Relaxed surfaces of GaBi2O6 (P42/mnm)

Miller indices refer to the conventional cell with roughly a = 4.9 Å, c = 9.8 Å. A slab's termination, or an adsorbate's site, needn't be the most stable one. Unless it was free, the lattice is the bulk crystal's, which may come from another functional.

A (110) slab (24 Bi, 12 Ga and 72 O atoms), relaxed in r2SCAN:
108
Lattice="9.8511 0 0 0 13.7456 0 0 0 24.1857" pbc="T T F"
O 9.844 6.868 7.31
O 9.844 13.741 7.31
O 3.313 0.319 7.462
O 3.313 6.544 7.462
O 6.523 7.192 7.462
O 6.523 13.416 7.462
Bi 3.237 3.431 8.319
Bi 6.599 10.304 8.319
O 5.11 2.013 8.5
O 5.11 4.85 8.5
Ga 4.918 6.868 8.487
O 4.726 8.886 8.5
O 4.726 11.722 8.5
Ga 4.918 13.741 8.487
Bi 1.627 0.075 8.599
O 8.275 2.151 8.567
O 8.275 4.712 8.567
Bi 1.627 6.788 8.599
Bi 8.21 6.947 8.599
O 1.561 9.024 8.567
O 1.561 11.584 8.567
Bi 8.21 13.661 8.599
O 1.377 2.182 8.751
O 1.377 4.681 8.751
O 8.459 9.054 8.751
O 8.459 11.554 8.751
Bi 6.587 3.431 8.872
Ga 9.757 3.431 8.911
Ga 0.079 10.304 8.911
Bi 3.25 10.304 8.872
O 6.52 0.012 9.987
O 3.317 6.885 9.987
O 6.52 6.851 9.987
O 3.317 13.724 9.987
O 9.844 6.868 10.073
O 9.844 13.741 10.073
O 3.469 3.431 10.539
O 6.367 10.304 10.539
O 9.64 3.431 10.779
O 0.196 10.304 10.779
O 6.508 3.431 10.946
O 3.329 10.304 10.946
Bi 1.682 3.431 11.739
Bi 8.154 10.304 11.739
O 1.562 1.29 12.002
O 1.562 5.573 12.002
O 8.274 8.163 12.002
O 8.274 12.446 12.002
O 8.274 1.29 12.125
O 4.918 1.41 12.064
Ga 4.918 3.431 12.064
O 4.918 5.453 12.064
O 8.274 5.573 12.125
Bi 3.271 6.868 12.064
Bi 6.565 6.868 12.064
Ga 9.844 6.868 12.064
O 1.562 8.163 12.125
O 4.918 8.282 12.064
Ga 4.918 10.304 12.064
O 4.918 12.326 12.064
O 1.562 12.446 12.125
Bi 3.271 13.741 12.064
Bi 6.565 13.741 12.064
Ga 9.844 13.741 12.064
Bi 8.154 3.431 12.389
Bi 1.682 10.304 12.389
O 3.329 3.431 13.182
O 6.508 10.304 13.182
O 0.196 3.431 13.348
O 9.64 10.304 13.348
O 6.367 3.431 13.589
O 3.469 10.304 13.589
O 3.317 0.012 14.14
O 3.317 6.851 14.14
O 6.52 6.885 14.14
O 9.844 6.868 14.055
O 6.52 13.724 14.14
O 9.844 13.741 14.055
Ga 0.079 3.431 15.217
Ga 9.757 10.304 15.217
Bi 3.25 3.431 15.256
Bi 6.587 10.304 15.256
O 8.459 2.182 15.377
O 8.459 4.681 15.377
O 1.377 9.054 15.377
O 1.377 11.554 15.377
Bi 8.21 0.075 15.529
Bi 8.21 6.788 15.529
Bi 1.627 6.947 15.529
Bi 1.627 13.661 15.529
O 4.726 2.013 15.627
O 1.561 2.151 15.56
O 1.561 4.712 15.56
O 4.726 4.85 15.627
Ga 4.918 6.868 15.641
O 5.11 8.886 15.627
O 8.275 9.024 15.56
O 8.275 11.584 15.56
O 5.11 11.722 15.627
Ga 4.918 13.741 15.641
Bi 6.599 3.431 15.808
Bi 3.237 10.304 15.808
O 6.523 0.319 16.666
O 6.523 6.544 16.666
O 3.313 7.192 16.666
O 3.313 13.416 16.666
O 9.844 6.868 16.818
O 9.844 13.741 16.818

A (211) slab (20 Bi, 10 Ga and 60 O atoms), relaxed in r2SCAN with the first 35 atoms held:
90
Lattice="10.8668 0 0 -4.3467 10.088 0 0 0 24.9462" pbc="T T F"
O -1.353 7.054 10.703
O 3.666 8.636 10.682
O 5.565 0.447 10.813
Bi 7.607 3.707 10.791
Bi 0 8.751 10.791
O -3.666 8.692 10.938
O 3.666 5.61 11.349
Bi 7.607 0.507 11.497
O -1.218 3.767 11.475
Bi 0 5.551 11.497
O 7.201 5.666 11.606
O 1.353 7.248 11.584
O 3.711 2.284 11.945
O 9.649 0.741 12.142
Ga 0 2.341 12.205
Ga 3.26 7.385 12.205
O 1.218 3.942 12.268
O 7.156 2.399 12.465
O 5.167 7.522 12.826
O -0.681 9.104 12.804
O 1.218 0.916 12.935
Bi 3.26 4.175 12.913
Bi 6.52 9.219 12.913
O 2.854 9.161 13.061
O -0.681 6.078 13.472
Bi 3.26 0.976 13.619
O 5.302 4.235 13.597
Bi 6.52 6.02 13.619
O 2.854 6.135 13.728
O -2.993 7.716 13.707
O -0.636 2.752 14.067
O 5.302 1.209 14.265
Ga 6.52 2.809 14.327
Ga -1.087 7.853 14.327
O 7.738 4.41 14.39
O 7.408 2.485 7.172
Bi 7.452 4.511 7.155
O 1.272 4.849 7.213
Bi 1.199 9.971 7.312
O 5.4 4.739 7.515
O 1.612 1.364 7.776
O -0.992 2.994 7.932
O 3.183 10.026 7.943
Ga 8.688 1.543 8.153
O 4.767 1.364 8.351
Ga 1.328 6.322 8.356
Bi 0.968 3.216 8.498
O 3.133 6.476 8.638
O 0.758 8.107 8.601
O -3.003 8.223 8.58
Bi 4.514 8.326 8.645
O 9.945 0.173 8.753
O 7.969 5.055 9.202
Bi 1.097 0.058 9.324
Bi 4.457 5.001 9.326
O 3.072 3.388 9.381
O 0.61 5.126 9.614
O 5.704 6.674 9.636
O 8.046 1.86 9.932
Ga 4.249 1.878 10.045
Ga 7.581 6.954 10.026
O 3.043 0.245 10.187
O 0.685 1.961 10.334
O 5.563 3.448 10.268
O 2.801 2.853 14.497
O 5.787 9.683 14.743
O 7.802 1.421 14.768
O 0.89 7.968 14.762
Bi -1.119 4.702 15.099
Bi 2.262 9.721 15.148
O -1.518 9.665 15.185
O 5.849 6.444 15.568
Bi 2.124 6.46 15.74
Bi 9.667 1.546 15.758
O 0.94 4.601 15.755
O -1.395 6.602 15.797
O 3.645 8.02 15.769
O 5.942 3.185 16.074
O 0.805 1.621 16.33
Ga 2.175 3.188 16.289
Ga 5.403 8.571 16.272
O 3.362 4.826 16.509
O 9.26 3.403 16.619
O 8.902 0.111 16.962
Bi 5.464 4.86 17.008
Bi 2.029 0.028 17.185
O 6.962 8.632 17.167
O 1.11 8.918 17.301
O 3.043 2.031 17.355
O 1.624 7.827 17.683
